Relaxed surfaces of TcTaBaNaO6 (F-43m)

Miller indices refer to the conventional cell with roughly a = 8.0 Å. A slab's termination, or an adsorbate's site, needn't be the most stable one. Unless it was free, the lattice is the bulk crystal's, which may come from another functional.

A (100) slab (4 Ba, 4 Na, 24 O, 4 Ta and 4 Tc atoms, net moment 0.3 μB), relaxed in r2SCAN with the first 20 atoms held:
40
Lattice="5.6493 0 0 0 5.6493 0 0 0 29.7716" pbc="T T F"
Tc 0 0 11.889
O 1.421 1.421 11.889
O 4.229 1.421 11.889
Ta 2.825 2.825 11.889
O 1.421 4.229 11.889
O 4.229 4.229 11.889
O 0 0 13.893
Na 2.825 0 13.884
Ba 0 2.825 13.884
O 2.825 2.825 13.875
Ta 0 0 15.878
O 1.404 1.404 15.878
O 4.245 1.404 15.878
Tc 2.825 2.825 15.878
O 1.404 4.245 15.878
O 4.245 4.245 15.878
O 0 0 17.864
Ba 2.825 0 17.873
Na 0 2.825 17.873
O 2.825 2.825 17.882
O 1.393 1.393 7.844
O 4.256 1.393 7.844
O 1.393 4.256 7.844
O 4.256 4.256 7.844
Tc 2.825 2.825 7.937
Ta 0 0 7.997
Na 0 2.825 9.596
O 0 0 9.848
O 2.825 2.825 9.828
Ba 2.825 0 9.874
Tc 0 0 19.941
O 1.413 1.425 19.9
O 4.237 1.425 19.9
O 1.413 4.225 19.9
O 4.237 4.225 19.9
Ta 2.825 2.825 19.96
Na 2.825 0 21.484
O 0 0 21.833
Ba 0 2.825 21.914
O 2.825 2.825 21.857

A (110) slab (4 Ba, 4 Na, 24 O, 4 Ta and 4 Tc atoms), relaxed in r2SCAN:
40
Lattice="5.6493 0 0 0 7.9785 0 0 0 27.1151" pbc="T T F"
O 4.049 7.844 8.157
O 1.563 4.131 8.285
Ba 2.785 1.942 9.083
O 5.544 2.054 9.139
Na 2.888 5.953 9.201
O 5.478 5.938 9.422
Tc 5.396 7.939 9.351
Ta 0.176 3.996 9.461
O 3.991 3.966 10.505
O 1.617 7.956 10.548
O 4.461 0.166 10.995
O 1.177 3.866 11.013
Ta 2.74 0.028 12.114
O 2.824 1.995 12.146
Tc 2.88 3.984 12.138
O 2.835 6.012 12.119
Ba 5.621 6.016 12.193
Na 5.573 1.982 12.258
O 1.26 0.075 13.375
O 4.404 3.948 13.403
O 1.565 4.065 13.742
O 4.07 7.937 13.713
Ba 2.853 2.026 14.923
Na 2.902 5.971 14.86
O 5.64 2.023 14.995
Ta 0.085 4.017 15.003
O 0 5.984 14.971
Tc 5.594 7.973 14.979
O 4.012 4.154 16.121
O 1.647 7.856 16.104
O 1.206 3.966 16.569
O 4.482 7.955 16.611
Ta 2.649 0.007 17.656
O 2.995 1.948 17.695
Tc 3.078 3.95 17.766
Na 5.588 1.964 17.917
Ba 0.039 5.932 18.032
O 2.929 6.043 17.976
O 1.262 0.14 18.833
O 4.425 3.855 18.959

A (211) slab (8 Ba, 8 Na, 48 O, 8 Ta and 8 Tc atoms), relaxed in r2SCAN with the first 24 atoms held:
80
Lattice="5.6493 0 0 0 13.8316 0 0 0 28.8442" pbc="T T F"
O 1.421 3.442 12.798
O 4.229 3.442 12.798
O 1.404 10.371 12.788
O 4.245 10.371 12.788
Ta 2.825 2.295 13.607
O 0 5.758 13.615
Ba 2.825 5.753 13.607
Tc 2.825 9.211 13.607
O 0 12.663 13.6
Na 2.825 12.669 13.607
O 1.421 1.148 14.417
O 4.229 1.148 14.417
O 1.404 8.05 14.427
O 4.245 8.05 14.427
Na 0 3.445 15.237
O 2.825 3.44 15.229
Ta 0 6.903 15.237
Ba 0 10.361 15.237
O 2.825 10.367 15.244
Tc 0 13.819 15.237
O 1.404 5.756 16.047
O 4.245 5.756 16.047
O 1.421 12.659 16.056
O 4.229 12.659 16.056
O 0.008 9.537 7.176
O 5.642 3.23 7.456
Ba 5.648 5.673 8.508
Tc 5.641 9.166 8.803
Ta 0.004 2.189 8.923
O 2.814 5.609 8.866
O 2.949 12.482 8.89
Na 5.448 12.671 8.977
O 1.423 1.047 9.302
O 4.197 1.115 9.349
O 1.374 7.979 9.535
O 4.264 7.973 9.521
O 5.629 10.468 10.231
Tc 2.82 13.732 10.243
O 0.036 3.48 10.283
Ta 2.821 6.818 10.275
Ba 2.807 10.328 10.324
Na 2.816 3.61 10.653
O 1.406 5.763 11.211
O 4.244 5.753 11.197
O 1.384 12.665 11.174
O 4.256 12.694 11.226
O 2.806 1.241 11.955
Tc 0.003 4.634 12.017
Na 5.64 7.886 12.031
O 2.832 8.063 11.991
Ta 5.644 11.542 12.023
Ba 5.648 1.122 12.062
Na 2.83 8.173 16.547
O 0.011 1.11 16.848
Ba 2.821 1.161 16.831
Tc 2.83 4.554 16.822
Ta 2.828 11.518 16.847
O 5.649 8 16.889
O 4.256 3.408 17.592
O 1.4 3.432 17.67
O 1.483 10.329 17.685
O 4.219 10.372 17.672
Na 5.629 12.764 18.335
Ba 0.02 5.711 18.424
O 2.844 5.809 18.493
O 2.818 12.681 18.515
Ta 5.639 2.357 18.593
Tc 0.007 9.367 18.597
O 4.285 1.048 19.27
O 1.362 1.116 19.34
O 1.337 8.139 19.65
O 4.264 8.203 19.584
Ta 2.838 7.056 19.882
O 0.016 10.658 19.949
Tc 2.809 0.131 20.041
O 5.492 3.565 19.985
Ba 2.812 10.607 20.248
Na 3.433 3.906 20.86
O 2.953 6.076 21.378
O 2.824 13.051 21.496

A (210) slab (6 Ba, 6 Na, 36 O, 6 Ta and 6 Tc atoms, net moment 2 μB), relaxed in r2SCAN with the first 20 atoms held:
60
Lattice="7.9893 0 0 3.9947 8.9226 0 0 0 25.6375" pbc="T T F"
O 3.995 4.446 11.493
O 7.989 4.457 11.472
Ta 3.995 8.913 11.482
O 5.98 8.913 11.482
Tc 7.989 8.913 11.482
O 9.998 8.913 11.482
O 3.995 1.782 12.38
O 7.989 1.766 12.371
Ba 5.992 6.235 12.375
Na 9.987 6.235 12.375
O 2.009 3.557 13.268
Ta 3.995 3.557 13.268
O 5.98 3.557 13.268
Tc 7.989 3.557 13.268
O 3.995 8.024 13.258
O 7.989 8.013 13.279
Na 1.997 0.88 14.161
Ba 5.992 0.88 14.161
O 3.995 5.333 14.157
O 7.989 5.349 14.166
O 5.087 1.259 7.066
O 2.036 1.565 7.108
Na 5.978 5.914 7.23
O 3.97 6.351 7.962
O 8.011 6.452 7.965
Ta 3.728 1.852 8.053
Tc 8.547 1.968 8.203
Ba 10.088 8.023 8.391
O 7.978 3.636 8.602
O 3.993 3.58 8.68
O 3.928 0.871 9.633
O 7.945 0.902 9.592
Tc 3.995 5.465 9.586
Ta 7.995 5.56 9.553
O 6.034 5.339 9.67
O 9.964 5.41 9.708
Na 6.02 3.081 10.594
O 3.963 7.182 10.606
Ba 2.008 2.864 10.743
O 8.032 7.137 10.673
Ta 8.012 7.017 15.046
O 7.926 2.799 15.146
Tc 3.997 7.045 15.116
O 6.025 7.141 15.104
O 9.984 7.077 15.063
O 4.073 2.766 15.196
Na 5.918 4.475 15.72
O 8.081 8.831 16.163
O 3.933 8.731 16.321
Ba 2.007 4.469 16.361
O 1.992 1.492 16.452
Ta 7.977 1.766 16.716
Tc 3.968 1.682 16.761
O 6.016 1.66 16.81
O 4.064 6.103 16.818
O 8.016 6.278 16.825
Na 9.976 7.968 17.244
Ba 5.963 7.66 17.658
O 8.321 2.829 18.115
O 3.817 2.289 18.323
